Relaxed structures from a DFT study of these cases:
- an O vacancy with added N near the interface of amorphous HfO2 on amorphous In3GaZn2O8
- an O vacancy near the interface of amorphous HfO2 on amorphous In3GaZn2O8

They can include metastable forms and reference structures, such as a clean host or a free molecule. Learned potentials proposed many of the starting structures, and made any amorphous part.

A periodic cell (Ga10Hf40In30NO159Zn20, charge +1), relaxed in r2SCAN:
260
Lattice="11 0 0 0 11 0 0 0 26.6804" pbc="T T T"
O 4.357 5.743 0.341
In 1.732 9.259 0.259
O 5.074 0.02 0.514
Ga 0.856 4.094 0.746
O 3.475 8.264 0.737
In 9.639 1.849 0.937
O 10.533 5.412 0.928
Zn 5.069 1.887 1.066
O 0.406 7.807 1.144
O 7.009 5.311 1.43
Zn 6.914 7.397 1.417
O 7.429 9.655 1.48
O 8.861 7.347 1.591
In 9.626 9.395 1.789
O 0.594 2.627 1.916
In 4.878 9.512 1.948
O 0.715 10.233 1.906
In 1.898 0.973 1.971
O 1.95 5.055 2.005
In 3.663 6.515 2.116
Zn 7.233 0.438 2.229
In 8.889 5.282 2.337
O 3.58 2.185 2.406
Zn 5.91 4.129 2.433
Ga 0.736 6.464 2.41
O 9.253 0.419 2.457
O 6.423 2.287 2.494
O 9.157 3.219 2.754
O 5.398 7.618 2.765
O 3.152 10.433 2.928
Zn 3.03 3.806 3.31
O 2.122 7.338 3.316
O 4.605 5.028 3.48
O 5.808 10.722 3.521
O 10.521 5.921 3.684
In 1.559 9.262 3.675
Zn 4.277 0.885 3.8
Zn 7.755 2.456 3.924
O 10.278 9.102 3.893
In 0.005 3.422 3.966
O 0.725 1.317 4.247
O 7.901 5.646 4.237
In 9.986 0.157 4.475
In 5.791 6.582 4.642
In 9.265 7.393 4.692
O 1.868 3.936 4.83
O 8.035 0.708 4.888
O 7.298 8.088 4.926
In 6.664 9.955 5.285
O 3.564 1.436 5.459
O 7.061 3.119 5.644
O 9.794 3.662 5.636
O 3.873 6.937 5.69
O 1.887 9.355 5.728
Ga 8.099 4.676 5.842
In 1.587 1.257 6.196
In 2.633 5.293 6.212
O 6.306 5.479 6.349
O 4.771 9.771 6.324
O 10.691 0.109 6.491
Ga 3.384 8.518 6.487
O 9.915 8.001 6.579
Zn 5.492 3.605 6.84
Ga 4.317 0.495 6.863
In 7.675 1.455 6.863
Zn 0.349 9.237 6.916
O 7.508 10.399 7.16
O 5.631 1.636 7.437
O 8.861 5.399 7.404
O 3.842 4.264 7.517
O 1.019 5.571 7.466
In 10.568 4.029 7.629
O 2.796 0.412 7.867
O 0.852 2.317 7.916
Ga 9.098 7.141 7.949
O 9.069 2.357 8.063
Zn 6.245 6.113 8.108
O 2.85 8.143 8.225
In 10.356 0.646 8.521
O 7.436 7.608 8.657
O 0.65 9.884 8.781
O 6.358 4.185 8.941
Zn 1.549 6.756 8.909
In 7.084 9.758 9.06
O 10.412 7.2 9.31
Zn 5.455 1.332 9.436
Zn 2.131 1.952 9.352
In 2.826 9.879 9.448
In 4.268 4.45 9.59
O 5.035 10.401 9.558
O 7.33 1.105 9.736
In 8 3.24 9.719
O 5.067 6.499 9.71
O 9.137 9.969 9.688
O 9.925 4.299 9.794
O 3.995 2.42 9.896
Ga 10.741 8.954 10.107
O 2.555 5.585 10.239
O 10.413 1.21 10.5
O 2.284 0.438 10.715
Ga 10.049 5.918 10.688
O 1.38 7.995 10.743
In 6.701 7.097 10.823
O 1.635 2.918 11.183
In 3.544 7.193 11.156
O 6.757 9.162 11.176
In 8.584 0.5 11.304
N 8.681 6.888 11.479
O 3.616 9.188 11.483
In 10.595 3.011 11.645
Ga 5.212 10.13 11.582
O 8.469 2.734 11.736
Zn 0.757 0.342 11.844
In 3.548 1.869 11.939
O 7.864 5.597 11.858
O 10.653 9.567 11.957
O 4.081 4.058 12.064
O 5.447 0.898 12.237
In 2.054 4.7 12.172
O 10.928 5.174 12.154
O 5.256 6.786 12.506
In 1.185 8.307 12.846
In 8.905 8.568 12.914
O 10.749 1.41 13.127
Zn 8.058 4.081 13.068
O 8.127 10.656 13.099
Ga 5.018 5.089 13.247
O 2.471 6.561 13.191
O 2.539 0.925 13.532
O 5.175 9.834 13.646
O 6.349 4.013 13.838
O 10.568 7.426 13.831
O 1.166 3.823 13.964
Zn 5.776 8.006 14
Hf 6.319 0.401 14.264
O 7.62 7.844 14.288
Zn 3.344 10.323 14.325
Hf 10.968 5.536 14.394
O 9.266 4.461 14.465
Zn 9.705 0.542 14.637
O 2.191 8.733 14.639
Hf 1.103 1.92 14.732
O 4.29 5.294 14.961
O 5.163 1.902 15.128
Hf 3.094 6.969 15.344
O 0.426 10.841 15.342
O 8.008 0.466 15.435
Zn 8.288 6.733 15.634
O 10.378 2.301 15.695
O 4.827 7.964 15.697
Hf 5.769 3.896 15.818
O 1.464 5.858 15.829
O 2.406 2.313 16.227
O 5.774 10.709 16.164
O 9.982 5.931 16.254
O 3.054 10.681 16.271
O 7.441 2.824 16.431
O 6.894 5.464 16.394
Hf 9.264 3.802 16.47
Hf 1.318 9.697 16.703
Hf 4.286 1.153 16.858
O 7.615 7.917 17.125
O 2.423 7.812 17.249
Hf 5.793 8.91 17.212
Hf 7.776 0.938 17.359
O 4.544 3.419 17.353
O 10.753 8.27 17.401
O 0.141 4.092 17.587
Hf 0.623 6.402 17.66
O 9.466 10.693 17.687
Hf 2.042 3.311 17.905
O 8.63 4.665 18.223
O 5.912 1.275 18.305
O 9.235 2.102 18.257
Hf 7.078 6.014 18.365
O 5.27 7.383 18.445
Hf 9.016 8.817 18.378
O 4.469 9.909 18.52
O 7.202 10.042 18.526
O 1.266 10.664 18.482
O 3.342 1.848 18.678
O 2.172 5.184 18.721
O 0.894 2.146 19.137
Hf 10.478 0.576 19.244
O 5.961 4.795 19.329
Hf 5.212 2.989 19.445
Hf 3.605 8.159 19.408
Hf 10.061 3.692 19.451
O 10.681 5.874 19.512
O 8.336 7.189 19.528
O 1.495 7.731 19.758
O 9.997 9.493 20.029
Hf 5.886 10.707 20.043
Hf 2.484 0.676 20.113
O 6.814 2.421 20.494
Hf 1.532 5.785 20.647
O 4.505 1.045 20.735
O 9.813 1.956 20.716
O 8.712 4.508 20.743
O 3.625 6.575 20.669
O 2.709 9.72 20.761
O 5.065 9.036 20.907
O 0.621 0.192 21.02
O 4.279 3.691 21.144
O 0.482 4.002 21.056
Hf 9.297 6.352 21.162
Hf 0.697 9.078 21.21
O 7.312 10.654 21.397
O 2.291 1.932 21.732
O 0.107 6.987 21.892
Hf 7.484 3.467 21.981
Hf 0.306 2.15 22.094
O 8.032 7.623 22.11
Hf 4.404 5.494 22.225
O 6.42 5.199 22.385
O 2.263 5.636 22.546
Hf 3.901 9.137 22.608
Hf 4.147 2.153 22.657
Hf 8.207 9.536 22.678
O 1.962 8.567 22.841
O 10.223 9.404 22.814
O 4.197 0.035 23.121
O 8.869 5.385 23.099
O 6.19 2.36 23.256
O 8.899 2.618 23.277
O 4.804 7.371 23.283
O 4.041 4.056 23.63
O 0.609 0.678 23.733
O 0.443 3.257 23.822
Hf 7.267 6.591 23.809
Hf 1.357 6.863 23.834
O 7.274 8.655 24.278
O 8.619 10.93 24.266
Hf 9.734 4.208 24.541
O 3.22 1.842 24.565
Hf 7.524 1.715 24.686
Hf 10.514 10.255 24.699
O 6.139 0.193 24.924
O 10.937 5.91 24.918
O 3.744 9.202 24.87
O 5.762 5.795 25.004
O 2.81 6.304 25.066
Hf 4.133 0.125 25.263
Hf 1.185 1.903 25.272
O 0.587 8.504 25.252
O 8.066 3.51 25.507
O 8.406 6.279 25.511
Hf 3.878 4.318 25.6
Hf 4.491 7.383 25.597
Hf 7.289 9.896 26.078
O 10.851 0.58 26.208
O 10.619 3.143 26.205
O 9.296 9.157 26.224
O 5.321 3.15 26.338
O 2.191 3.511 26.294
Zn 6.784 4.699 26.303
Hf 10.041 7.12 26.358
O 2.393 0.317 26.512
O 6.037 8.304 26.571
O 7.926 0.969 26.656

A periodic cell (Ga10Hf40In30NO159Zn20, charge +1), relaxed in r2SCAN:
260
Lattice="11 0 0 0 11 0 0 0 26.6804" pbc="T T T"
O 7.91 0.954 -0.001
O 4.337 5.714 0.339
In 1.733 9.246 0.264
O 5.073 10.985 0.532
Ga 0.849 4.071 0.741
O 3.471 8.24 0.751
In 9.632 1.82 0.944
O 10.53 5.387 0.929
Zn 5.073 1.859 1.06
O 0.407 7.779 1.139
Zn 6.919 7.389 1.434
O 6.983 5.277 1.454
O 7.449 9.619 1.482
O 8.866 7.316 1.618
In 9.645 9.372 1.805
O 0.57 2.613 1.91
O 0.738 10.189 1.935
In 1.881 0.945 2.024
O 1.937 5.003 2.045
In 4.866 9.482 1.975
In 3.666 6.476 2.119
Zn 7.239 0.391 2.247
In 8.876 5.247 2.333
O 3.57 2.158 2.394
Ga 0.737 6.442 2.405
O 9.256 0.395 2.485
Zn 5.915 4.086 2.481
O 6.372 2.226 2.573
O 9.116 3.18 2.772
O 5.393 7.579 2.778
O 3.168 10.414 2.987
Zn 3.022 3.762 3.32
O 2.128 7.297 3.324
O 4.583 4.992 3.51
O 5.849 10.654 3.555
O 10.538 5.859 3.681
In 1.598 9.222 3.743
Zn 4.369 0.891 3.767
In 10.976 3.442 3.934
O 10.312 9.082 3.911
Zn 7.749 2.367 3.984
O 0.754 1.304 4.184
O 7.917 5.608 4.244
In 10.024 0.143 4.5
In 5.808 6.555 4.656
In 9.279 7.361 4.683
O 1.884 3.76 4.915
O 7.311 8.056 4.913
O 8.077 0.645 4.983
O 3.688 1.46 5.433
In 6.693 9.916 5.351
O 7.123 3.03 5.715
O 9.841 3.684 5.655
Ga 8.099 4.624 5.848
O 3.92 6.906 5.772
O 1.895 9.19 5.813
In 1.687 1.586 6.07
In 2.71 5.237 6.202
O 6.295 5.409 6.331
O 4.777 9.737 6.397
O 10.805 0.227 6.493
O 9.929 8.037 6.539
Ga 3.413 8.463 6.599
Ga 4.3 0.471 6.875
Zn 5.525 3.516 6.859
Zn 0.313 9.32 6.92
In 7.712 1.356 7.009
O 7.556 10.275 7.238
O 8.826 5.423 7.405
O 1.073 5.655 7.354
O 5.653 1.541 7.477
O 3.825 4.127 7.515
In 10.598 4.171 7.625
O 2.702 0.516 7.772
O 0.941 2.505 7.878
Ga 9.124 7.196 7.921
O 9.073 2.405 8.138
Zn 6.409 6.062 8.097
O 2.958 8.173 8.421
In 10.595 0.905 8.469
O 7.467 7.601 8.603
O 6.377 4.046 8.79
O 0.48 9.901 8.848
Zn 1.452 6.693 8.93
In 6.892 9.624 9.097
O 10.446 7.095 9.229
Zn 2.243 2.154 9.315
In 2.693 10.075 9.377
Zn 5.551 1.326 9.487
In 4.377 4.465 9.561
O 4.821 10.468 9.555
O 7.373 0.691 9.652
In 8.116 3.577 9.72
O 5.328 6.399 9.745
O 10.11 4.362 9.765
O 4.104 2.461 9.927
O 2.711 5.666 10.145
Ga 10.842 8.834 10.254
O 8.974 9.118 10.321
O 10.38 1.107 10.486
In 3.75 7.434 10.636
O 2.265 0.612 10.667
Ga 9.797 6.072 10.757
O 1.345 7.813 10.753
O 1.625 3.073 11.09
In 6.885 7.034 11.133
O 6.295 9.012 11.053
O 8.046 5.298 11.189
N 8.882 7.882 11.234
In 8.541 0.594 11.326
In 10.609 3.074 11.589
O 3.372 9.215 11.583
Ga 4.997 10.18 11.599
O 8.463 2.719 11.651
Zn 0.818 0.418 11.905
In 3.542 1.992 11.951
In 2.003 4.91 12.027
O 3.987 4.103 12.104
O 10.836 5.326 12.14
O 10.956 9.681 12.068
O 5.406 0.928 12.201
O 5.168 6.816 12.486
In 1.419 8.346 12.833
Zn 8.075 4.234 12.908
O 8.008 10.649 13.028
O 10.724 1.524 13.117
In 9.135 8.804 13.13
Ga 4.92 5.152 13.252
O 2.26 6.482 13.447
O 2.514 0.976 13.496
O 5.124 9.88 13.648
O 6.38 4.165 13.735
O 1.166 3.896 13.866
O 10.674 7.566 13.903
O 7.64 7.658 13.999
Zn 5.784 8.055 13.956
Hf 6.324 0.415 14.23
O 9.257 4.604 14.374
Hf 0.049 5.646 14.374
Zn 3.327 10.401 14.377
Zn 9.762 0.716 14.734
Hf 1.14 2.061 14.682
O 2.245 8.775 14.744
O 5.18 1.945 15.043
O 4.311 5.308 15.01
O 8.046 0.413 15.391
Hf 3.098 6.961 15.416
O 0.461 10.938 15.352
Zn 8.273 6.74 15.526
O 10.408 2.421 15.676
Hf 5.826 3.91 15.729
O 4.868 7.983 15.668
O 1.49 5.824 15.94
O 2.434 2.433 16.19
O 9.994 5.985 16.236
O 5.799 10.768 16.155
O 7.489 2.803 16.328
O 3.065 10.781 16.304
Hf 9.242 3.908 16.407
O 6.974 5.443 16.354
Hf 1.331 9.744 16.671
Hf 4.327 1.247 16.835
O 7.625 7.952 17.027
Hf 5.788 8.937 17.195
Hf 7.778 0.935 17.324
O 4.692 3.404 17.311
O 2.478 7.832 17.318
O 10.781 8.304 17.378
O 0.083 4.111 17.604
O 9.471 10.693 17.649
Hf 0.608 6.43 17.697
Hf 1.965 3.33 17.902
O 8.601 4.649 18.208
O 5.928 1.282 18.302
O 9.196 2.071 18.279
Hf 7.062 6.027 18.332
Hf 9.016 8.819 18.33
O 5.285 7.387 18.412
O 4.473 9.899 18.524
O 7.208 10.039 18.508
O 1.268 10.675 18.474
O 3.337 1.909 18.657
O 2.157 5.166 18.743
O 0.861 2.136 19.119
Hf 10.458 0.561 19.243
O 5.961 4.829 19.337
Hf 5.225 3.011 19.43
Hf 10.013 3.673 19.443
Hf 3.575 8.146 19.362
O 10.65 5.866 19.52
O 8.324 7.193 19.483
O 1.454 7.709 19.744
O 9.991 9.488 19.997
Hf 5.886 10.699 20.036
Hf 2.485 0.671 20.071
O 6.803 2.437 20.503
O 4.497 1.033 20.713
O 9.803 1.938 20.725
O 8.686 4.507 20.741
Hf 1.504 5.77 20.659
O 3.603 6.585 20.66
O 2.701 9.701 20.726
O 5.074 9.038 20.912
O 0.626 0.181 21.007
O 0.463 3.985 21.047
O 4.275 3.687 21.133
Hf 9.271 6.352 21.147
Hf 0.687 9.071 21.195
O 7.318 10.658 21.391
O 2.289 1.919 21.707
O 0.082 6.975 21.895
Hf 7.472 3.468 21.999
Hf 0.308 2.137 22.084
O 8.009 7.618 22.101
Hf 4.389 5.487 22.206
O 6.402 5.193 22.393
O 2.251 5.627 22.546
Hf 4.138 2.139 22.642
Hf 3.898 9.122 22.586
Hf 8.19 9.531 22.678
O 1.952 8.556 22.822
O 10.205 9.402 22.803
O 4.188 0.019 23.119
O 8.85 5.371 23.1
O 6.177 2.346 23.264
O 8.879 2.606 23.292
O 4.794 7.359 23.283
O 4.029 4.045 23.616
O 0.603 0.66 23.736
O 0.433 3.236 23.819
Hf 7.252 6.58 23.811
Hf 1.348 6.86 23.834
O 7.265 8.641 24.283
O 8.605 10.916 24.281
Hf 9.725 4.189 24.541
O 3.213 1.829 24.56
Hf 7.507 1.706 24.699
Hf 10.504 10.238 24.697
O 6.128 0.178 24.94
O 10.925 5.899 24.913
O 3.732 9.186 24.875
O 5.752 5.779 25.011
O 2.799 6.293 25.065
Hf 4.123 0.107 25.263
Hf 1.179 1.881 25.275
O 0.584 8.492 25.251
O 8.058 3.499 25.522
O 8.392 6.267 25.522
Hf 3.876 4.293 25.588
Hf 4.479 7.367 25.599
Hf 7.282 9.873 26.087
O 10.846 0.552 26.216
O 10.608 3.117 26.201
O 9.293 9.132 26.23
O 5.319 3.121 26.334
O 2.181 3.503 26.287
Zn 6.772 4.69 26.315
Hf 10.033 7.102 26.356
O 2.391 0.305 26.522
O 6.033 8.277 26.58

A periodic cell (Ga10Hf40In30NO159Zn20, charge +1), relaxed in r2SCAN:
260
Lattice="11 0 0 0 11 0 0 0 26.6804" pbc="T T T"
O 4.353 5.755 0.335
In 1.73 9.272 0.272
O 5.065 0.028 0.515
Ga 0.851 4.1 0.747
O 3.481 8.279 0.727
In 9.635 1.857 0.949
O 10.518 5.412 0.907
Zn 5.051 1.896 1.081
O 0.402 7.811 1.133
O 7.005 5.318 1.418
Zn 6.909 7.408 1.424
O 7.42 9.672 1.474
O 8.857 7.359 1.603
In 9.621 9.418 1.779
O 0.582 2.639 1.916
O 0.709 10.245 1.903
In 1.883 0.987 1.996
O 1.946 5.066 1.996
In 4.863 9.53 1.964
In 3.658 6.523 2.113
Zn 7.221 0.443 2.252
In 8.882 5.272 2.325
O 3.567 2.2 2.429
Zn 5.913 4.14 2.439
Ga 0.737 6.473 2.405
O 9.237 0.43 2.464
O 6.428 2.299 2.482
O 9.15 3.219 2.77
O 5.389 7.631 2.759
O 3.134 10.44 2.94
Zn 3.023 3.826 3.346
O 2.115 7.364 3.294
O 4.601 5.041 3.467
O 5.792 10.74 3.532
O 10.515 5.913 3.66
In 1.538 9.274 3.701
Zn 4.251 0.889 3.825
Zn 7.74 2.454 3.94
O 10.265 9.121 3.866
In 10.992 3.444 3.994
O 7.889 5.646 4.226
O 0.696 1.334 4.26
In 9.963 0.163 4.496
In 9.234 7.403 4.608
In 5.76 6.597 4.654
O 1.849 3.993 4.849
O 8.019 0.716 4.915
O 7.276 8.104 4.913
In 6.651 9.973 5.308
O 3.495 1.425 5.468
O 7.052 3.117 5.652
O 9.796 3.688 5.671
O 3.83 6.942 5.675
Ga 8.08 4.677 5.842
O 1.842 9.343 5.757
In 1.532 1.252 6.229
In 2.591 5.322 6.281
O 6.282 5.494 6.34
O 4.742 9.772 6.302
O 10.659 0.111 6.514
O 9.908 7.987 6.482
Ga 3.362 8.519 6.493
Ga 4.257 0.476 6.859
In 7.659 1.475 6.913
Zn 5.483 3.602 6.857
Zn 0.301 9.233 6.973
O 7.48 10.414 7.185
O 5.587 1.602 7.404
O 8.795 5.391 7.42
O 3.833 4.286 7.537
O 1.003 5.623 7.577
In 10.546 4.059 7.689
Ga 8.959 7.188 7.791
O 2.75 0.383 7.891
O 0.842 2.329 7.949
O 9.057 2.362 8.122
Zn 6.283 6.074 8.129
O 2.902 8.137 8.239
In 10.325 0.651 8.568
O 7.361 7.668 8.564
O 6.363 4.072 8.812
O 0.547 9.866 8.84
Zn 1.553 6.801 9.018
In 7.016 9.753 9.069
O 10.142 7.247 9.2
Zn 2.159 1.926 9.343
Zn 5.422 1.313 9.393
In 2.704 9.825 9.488
In 4.361 4.453 9.589
O 4.963 10.392 9.624
O 9.07 10.079 9.705
O 7.274 1.156 9.768
In 7.981 3.287 9.813
O 10.03 4.212 9.838
O 4.002 2.44 9.88
O 5.376 6.395 9.866
O 2.734 5.705 10.261
Ga 10.595 8.992 10.283
O 10.48 1.116 10.582
N 9.461 7.42 10.607
O 1.313 8.048 10.595
O 2.357 0.445 10.758
In 7.17 7.088 10.898
Ga 9.771 5.647 10.993
O 6.702 9.101 11.139
O 1.706 2.946 11.228
In 3.947 7.171 11.18
In 8.536 0.464 11.301
O 7.967 5.199 11.386
In 10.654 2.918 11.615
O 3.557 9.12 11.588
Ga 5.184 10.107 11.588
O 8.544 2.61 11.794
Zn 0.853 0.349 11.928
In 3.619 1.908 11.92
O 4.149 4.082 12.064
In 2.112 4.791 12.078
O 10.844 9.671 12.138
O 5.465 0.882 12.266
O 10.927 5.042 12.279
O 5.576 6.751 12.581
In 1.44 8.294 12.683
Zn 8.079 4.043 13.019
O 2.713 6.586 13.127
O 8.137 10.746 13.168
O 10.909 1.479 13.258
Ga 5.095 5.087 13.261
O 2.649 0.984 13.576
O 5.252 9.81 13.629
O 10.81 7.381 13.739
In 9.536 9.131 13.801
O 6.417 4.002 13.866
O 1.417 3.997 14.001
Zn 6.072 8.065 13.987
O 7.967 7.821 14.104
Hf 6.352 0.419 14.249
Zn 3.428 10.312 14.332
Hf 0.015 5.546 14.418
O 9.315 4.391 14.461
Hf 1.331 2.177 14.638
O 2.276 8.733 14.605
Zn 9.787 0.796 14.808
O 4.335 5.263 14.971
O 5.201 1.921 15.159
O 10.852 10.127 15.219
Hf 3.183 6.974 15.294
O 8.021 0.483 15.499
Zn 8.282 6.7 15.605
O 4.947 7.936 15.625
O 10.636 2.294 15.772
Hf 5.8 3.886 15.83
O 1.52 5.923 15.836
O 5.691 10.679 16.111
O 2.517 2.426 16.239
O 10.011 5.92 16.236
O 2.859 10.808 16.191
O 7.505 2.845 16.441
O 6.906 5.488 16.381
Hf 9.338 3.788 16.484
Hf 1.258 9.592 16.644
Hf 4.265 1.143 16.848
O 7.64 7.941 17.066
O 2.434 7.887 17.227
Hf 5.8 8.911 17.195
Hf 7.783 0.971 17.404
O 4.609 3.428 17.397
O 10.736 8.221 17.454
O 0.19 4.128 17.607
Hf 0.649 6.39 17.68
O 9.437 10.704 17.73
Hf 2.081 3.332 17.942
O 9.297 2.131 18.219
O 8.665 4.681 18.194
O 5.914 1.264 18.297
Hf 7.085 6.012 18.356
O 5.267 7.385 18.42
Hf 9.004 8.814 18.391
O 1.218 10.639 18.413
O 4.439 9.928 18.473
O 7.177 10.024 18.512
O 3.358 1.838 18.669
O 2.21 5.209 18.732
O 0.927 2.14 19.137
Hf 10.504 0.573 19.233
O 6.003 4.798 19.352
Hf 3.601 8.172 19.392
Hf 5.235 2.988 19.451
Hf 10.084 3.705 19.465
O 10.69 5.873 19.526
O 8.325 7.187 19.517
O 1.499 7.726 19.741
O 9.992 9.481 20.041
Hf 5.881 10.703 20.032
Hf 2.492 0.676 20.101
O 6.848 2.417 20.476
O 4.514 1.052 20.726
O 9.833 1.964 20.704
O 8.719 4.513 20.729
Hf 1.544 5.797 20.665
O 3.631 6.593 20.674
O 2.706 9.72 20.736
O 5.056 9.038 20.877
O 0.631 0.186 21.005
O 4.287 3.697 21.137
O 0.51 4.001 21.051
Hf 9.298 6.359 21.166
Hf 0.697 9.076 21.204
O 7.312 10.65 21.375
O 2.299 1.923 21.721
O 0.114 6.992 21.89
Hf 7.491 3.474 21.977
Hf 0.317 2.147 22.096
O 8.033 7.63 22.099
Hf 4.413 5.502 22.227
O 6.426 5.202 22.383
O 2.271 5.649 22.555
Hf 3.907 9.137 22.602
Hf 4.152 2.155 22.657
Hf 8.216 9.544 22.665
O 1.97 8.575 22.83
O 10.232 9.405 22.811
O 4.202 0.036 23.11
O 8.874 5.393 23.086
O 6.196 2.36 23.237
O 8.905 2.626 23.265
O 4.822 7.381 23.271
O 4.045 4.059 23.626
O 0.609 0.684 23.728
O 0.446 3.262 23.815
Hf 7.265 6.603 23.808
Hf 1.359 6.88 23.844
O 8.623 10.94 24.247
O 7.281 8.668 24.264
Hf 9.738 4.215 24.538
O 3.218 1.841 24.554
Hf 7.529 1.718 24.679
Hf 10.513 10.26 24.699
O 6.137 0.204 24.922
O 10.936 5.92 24.91
O 3.751 9.206 24.856
O 5.758 5.801 24.997
O 2.813 6.315 25.061
O 0.593 8.514 25.248
Hf 4.131 0.129 25.264
Hf 1.184 1.904 25.277
O 8.056 3.524 25.484
O 8.405 6.291 25.5
Hf 3.873 4.328 25.599
Hf 4.496 7.394 25.603
Hf 7.287 9.907 26.076
O 10.85 0.581 26.205
O 10.611 3.142 26.197
O 9.293 9.165 26.218
O 5.306 3.154 26.342
O 2.183 3.52 26.286
Zn 6.771 4.697 26.299
Hf 10.037 7.125 26.358
O 2.391 0.33 26.509
O 7.938 0.978 26.637
O 6.053 8.303 26.555
